Relaxed structures: InAs/AlAs0.1875Sb0.8125 on AlSb(001)

Each layer is strained to the substrate's lattice, and an alloy is one quasirandom cell.

A superlattice of the two layers (Al24As29In24Sb19), relaxed in r2SCAN:
96
Lattice="8.7186 0 0 0 8.7186 0 0 0 35.9051" pbc="T T T"
In 8.715 0.083 0.7
In 0.028 4.268 0.662
In 4.366 0.014 0.795
In 4.331 4.345 0.753
As 2.156 0.02 2.246
As 2.155 4.335 2.247
As 6.562 4.337 2.194
As 6.566 0.021 2.253
In 2.154 6.538 3.728
In 6.566 6.524 3.714
In 2.176 2.177 3.774
In 6.543 2.194 3.757
As 4.364 6.535 5.206
As 4.364 2.183 5.258
As 8.715 2.183 5.27
As 8.716 6.535 5.257
In 4.36 4.372 6.746
In 4.362 8.706 6.741
In 0 4.362 6.767
In 8.716 8.716 6.761
As 2.185 4.363 8.26
As 6.535 4.363 8.259
As 2.184 8.715 8.259
As 6.534 8.714 8.258
In 2.182 2.182 9.765
In 6.537 2.179 9.759
In 2.181 6.537 9.769
In 6.538 6.539 9.765
As 4.363 2.184 11.269
As 8.715 2.183 11.271
As 4.363 6.536 11.27
As 8.715 6.535 11.27
In 4.359 0 12.763
In 4.374 4.36 12.779
In 8.704 4.362 12.786
In 0.001 8.716 12.77
As 2.184 4.364 14.263
As 6.534 4.364 14.321
As 2.184 8.714 14.267
As 6.535 8.714 14.268
In 2.181 2.184 15.753
In 6.537 2.152 15.794
In 2.194 6.535 15.773
In 6.526 6.568 15.814
As 0.019 2.164 17.29
As 4.338 2.163 17.3
As 0.02 6.558 17.297
As 4.34 6.555 17.353
Al 0 4.36 18.527
Al 0.098 0.003 18.593
Al 4.256 0.028 18.637
Al 4.359 4.333 18.575
As 2.154 0.028 20.03
Sb 6.559 0.022 20.034
Sb 2.157 4.341 20.057
Sb 6.562 4.333 20.093
Al 2.168 6.655 21.416
Al 2.08 2.074 21.511
Al 6.546 6.57 21.548
Al 6.66 2.141 21.638
As 0.051 2.13 23.014
Sb 4.329 2.139 22.996
Sb 0.042 6.569 23.016
Sb 4.314 6.583 23.003
Al 0.03 4.245 24.389
Al 0.103 0.094 24.499
Al 4.338 4.355 24.468
Al 4.246 0.01 24.583
As 2.156 0.02 25.961
Sb 6.553 0.017 25.957
Sb 2.163 4.345 25.976
Sb 6.561 4.342 25.963
Al 2.177 2.069 27.398
Al 2.163 6.654 27.376
Al 6.538 2.158 27.517
Al 6.554 6.562 27.49
Sb 0.04 2.139 28.987
Sb 4.315 2.139 28.986
Sb 0.041 6.584 28.983
Sb 4.318 6.582 28.984
Al 0.036 4.362 30.449
Al 4.323 4.346 30.472
Al 0.105 0.002 30.581
Al 4.247 0.018 30.599
As 2.16 0.025 32.022
Sb 6.55 0.018 32.009
Sb 2.164 4.347 32.029
Sb 6.555 4.335 31.965
Al 2.177 6.656 33.41
Al 2.078 2.078 33.498
Al 6.534 6.53 33.48
Al 6.657 2.18 33.566
As 0.024 2.157 34.936
Sb 4.349 2.16 34.935
Sb 0.016 6.554 34.947
Sb 4.336 6.559 34.96
